Relaxed structures: Fm-3m SnTe(111) on R-3 ZnTiO3(0001)

4 cells of SnTe(111) on 3 of ZnTiO3(0001), with [01-1] along [10-10]; the film is strained by −2.0% and −2.0% in the plane and +2.5% along its normal. The learned potential PET-MAD placed the film on the substrate, for up to three pairs of terminations. DFT then relaxed up to 6 Å on each side of the interface, with the rest of the substrate held and the rest of the film rigid, and the same atoms of each slab alone.

The interface (72 O, 28 Sn, 28 Te, 24 Ti and 24 Zn atoms), relaxed in r2SCAN+rVV10:
176
Lattice="0 8.7805 0 -7.6041 -4.3902 0 0 0 57.6" pbc="T T F"
Zn -5.073 -0.001 6.86
Zn -0.004 -0.001 6.86
Zn -2.538 4.39 6.86
O -6.638 -2.811 7.093
O -4.187 -1.629 7.092
O -6.926 0.046 7.091
O -1.856 0.046 7.091
O -4.103 1.579 7.093
O -6.721 2.761 7.092
O -1.652 2.761 7.092
O -4.391 4.436 7.091
O -1.569 5.969 7.093
Ti -2.537 -1.466 7.917
Ti -5.072 2.924 7.917
Ti -0.003 2.924 7.917
Ti -5.071 -2.928 8.404
Ti -2.537 1.462 8.404
Ti -0.002 5.852 8.404
O -6.029 -1.551 9.273
O -3.251 -0.058 9.272
O -5.932 1.6 9.27
O -0.863 1.6 9.27
O -3.495 2.839 9.273
O -5.785 4.333 9.272
O -0.716 4.333 9.272
O -3.397 5.991 9.27
O -0.96 7.23 9.273
Zn -5.07 -0.002 10.133
Zn -2.536 4.388 10.133
Zn -0.001 8.778 10.133
Zn -2.535 -1.464 10.851
Zn -5.07 2.926 10.851
Zn 0 2.926 10.851
O -6.752 -3.09 11.693
O -4.369 -1.389 11.693
O -6.622 0.088 11.693
O -1.553 0.088 11.693
O -4.217 1.301 11.693
O -6.904 3.002 11.693
O -1.835 3.002 11.693
O -4.087 4.478 11.693
O -1.682 5.691 11.693
Ti -5.069 -2.927 12.508
Ti -2.535 1.463 12.508
Ti 0 5.854 12.508
Ti -5.069 0 13.07
Ti 0 0 13.07
Ti -2.535 4.39 13.07
O -5.77 -1.538 13.885
O -3.387 0.163 13.885
O -6.052 1.375 13.885
O -0.982 1.375 13.885
O -3.235 2.852 13.885
O -5.922 4.553 13.885
O -0.852 4.553 13.885
O -3.517 5.766 13.885
O -0.7 7.242 13.885
Zn -2.535 -1.463 14.717
Zn -5.069 2.927 14.717
Zn 0 2.927 14.717
Zn -5.069 -2.927 15.468
Zn -2.535 1.463 15.468
Zn 0 5.854 15.468
O -6.904 -2.852 16.301
O -4.087 -1.376 16.301
O -6.752 -0.163 16.301
O -1.682 -0.163 16.301
O -4.369 1.538 16.301
O -6.622 3.015 16.301
O -1.553 3.015 16.301
O -4.217 4.227 16.301
O -1.835 5.929 16.301
Ti -5.069 0 17.116
Ti 0 0 17.116
Ti -2.535 4.39 17.116
Ti -2.535 -1.463 17.677
Ti -5.069 2.927 17.677
Ti 0 2.927 17.677
O -5.922 -1.301 18.492
O -3.517 -0.088 18.492
O -5.77 1.389 18.492
O -0.7 1.388 18.492
O -3.387 3.09 18.492
O -6.052 4.302 18.492
O -0.982 4.302 18.492
O -3.235 5.779 18.492
O -0.852 7.48 18.492
Zn -5.072 -2.928 19.31
Zn -7.6 1.464 19.321
Zn -2.536 1.466 19.31
Zn -5.079 -0.002 20.081
Zn -0.006 0.017 20.074
Zn -2.507 4.388 20.079
O -6.627 -2.848 20.918
O -4.202 -1.632 20.876
O -6.898 0.078 20.928
O -1.842 0.074 20.9
O -4.099 1.568 20.889
O -6.74 2.791 20.917
O -1.66 2.776 20.927
O -4.357 4.449 20.889
O -1.548 5.969 20.909
Ti -2.557 -1.456 21.734
Ti -5.059 2.927 21.702
Ti -7.577 -1.459 21.81
Ti -2.498 1.467 22.243
Ti -5.048 5.845 22.25
Ti -0.019 5.871 22.277
O -6.008 -1.59 23.034
O -3.326 -0.018 23.068
O -5.92 1.634 23.127
O -0.873 1.572 23.083
O -3.461 2.865 23.1
O -0.684 4.366 23.076
O -3.38 6.033 23.066
O -0.98 7.259 23.127
O -5.685 4.303 23.153
Zn -7.523 -4.317 23.802
Zn -2.449 4.428 23.817
Zn -5.202 -0.079 23.906
Sn -4.873 2.695 24.931
Sn -2.505 -1.115 25.082
Te -6.225 -0.696 26.311
Te -2.804 5.006 26.342
Te -7.274 3.812 26.366
Te -2.781 1.391 27.093
Sn -0.218 5.556 27.983
Sn -4.15 -0.791 28.558
Sn -0.339 1.358 28.78
Sn -4.14 3.457 28.816
Te -5.427 1.244 30.392
Te -1.61 3.628 30.426
Te -1.477 -0.812 30.478
Te -5.341 -3.046 30.699
Sn -6.63 -0.86 32.376
Sn -2.828 1.335 32.376
Sn -6.63 3.531 32.376
Sn -2.828 5.726 32.376
Te -4.095 -0.86 34.25
Te -0.293 1.335 34.25
Te -4.095 3.531 34.25
Te -0.293 5.726 34.25
Sn -5.363 -3.055 36.125
Sn -1.561 -0.86 36.125
Sn -5.363 1.335 36.125
Sn -1.561 3.531 36.125
Te -6.63 -0.86 38
Te -2.828 1.335 38
Te -6.63 3.531 38
Te -2.828 5.726 38
Sn -4.095 -0.86 39.875
Sn -0.293 1.335 39.875
Sn -4.095 3.531 39.875
Sn -0.293 5.726 39.875
Te -5.363 -3.055 41.749
Te -1.561 -0.86 41.749
Te -5.363 1.335 41.749
Te -1.561 3.531 41.749
Sn -6.63 -0.86 43.624
Sn -2.828 1.335 43.624
Sn -6.63 3.531 43.624
Sn -2.828 5.726 43.624
Te -4.112 -0.887 45.461
Te -0.292 1.337 45.548
Te -4.094 3.532 45.548
Te -0.31 5.699 45.461
Sn -5.34 -3.02 47.229
Sn -1.538 3.565 47.229
Sn -1.544 -0.815 47.56
Sn -5.346 1.38 47.56
Te -2.844 1.316 49.269
Te -6.646 3.511 49.269
Te -6.641 -0.873 49.361
Te -2.839 5.713 49.361
Sn -4.067 -0.802 50.844
Sn -0.265 5.783 50.844

The strained slab of Fm-3m SnTe(111) alone (28 Sn and 28 Te atoms), relaxed in r2SCAN+rVV10:
56
Lattice="0 8.7805 0 -7.6041 -4.3902 0 0 0 40.32" pbc="T T F"
Sn -1.602 -0.89 7.428
Sn -5.404 1.305 7.428
Te -6.651 -0.855 8.908
Te -2.798 1.428 8.851
Te -6.6 3.623 8.851
Te -2.849 5.73 8.908
Sn -4.128 -0.875 10.59
Sn -0.326 5.71 10.59
Sn -0.319 1.327 10.975
Sn -4.122 3.522 10.975
Te -5.36 -3.011 12.632
Te -1.558 3.574 12.632
Te -1.556 -0.815 12.707
Te -5.359 1.38 12.707
Sn -6.63 -0.825 14.535
Sn -2.828 1.37 14.535
Sn -6.63 3.565 14.535
Sn -2.828 5.761 14.535
Te -4.095 -0.825 16.41
Te -0.293 1.37 16.41
Te -4.095 3.565 16.41
Te -0.293 5.761 16.41
Sn -5.363 -3.02 18.285
Sn -1.56 -0.825 18.285
Sn -5.363 1.37 18.285
Sn -1.56 3.566 18.285
Te -6.63 -0.825 20.159
Te -2.828 1.37 20.159
Te -6.63 3.565 20.159
Te -2.828 5.761 20.159
Sn -4.095 -0.825 22.034
Sn -0.293 1.37 22.034
Sn -4.095 3.565 22.034
Sn -0.293 5.761 22.034
Te -5.363 -3.02 23.909
Te -1.56 -0.825 23.909
Te -5.363 1.37 23.909
Te -1.56 3.566 23.909
Sn -6.63 -0.825 25.784
Sn -2.828 1.37 25.784
Sn -6.63 3.565 25.784
Sn -2.828 5.761 25.784
Te -4.112 -0.852 27.621
Te -0.31 5.734 27.621
Te -0.292 1.371 27.707
Te -4.094 3.567 27.707
Sn -5.34 -2.985 29.389
Sn -1.538 3.6 29.389
Sn -1.544 -0.78 29.72
Sn -5.346 1.415 29.72
Te -2.844 1.351 31.428
Te -6.646 3.546 31.428
Te -6.641 -0.838 31.52
Te -2.839 5.748 31.52
Sn -4.067 -0.767 33.003
Sn -0.265 5.818 33.003
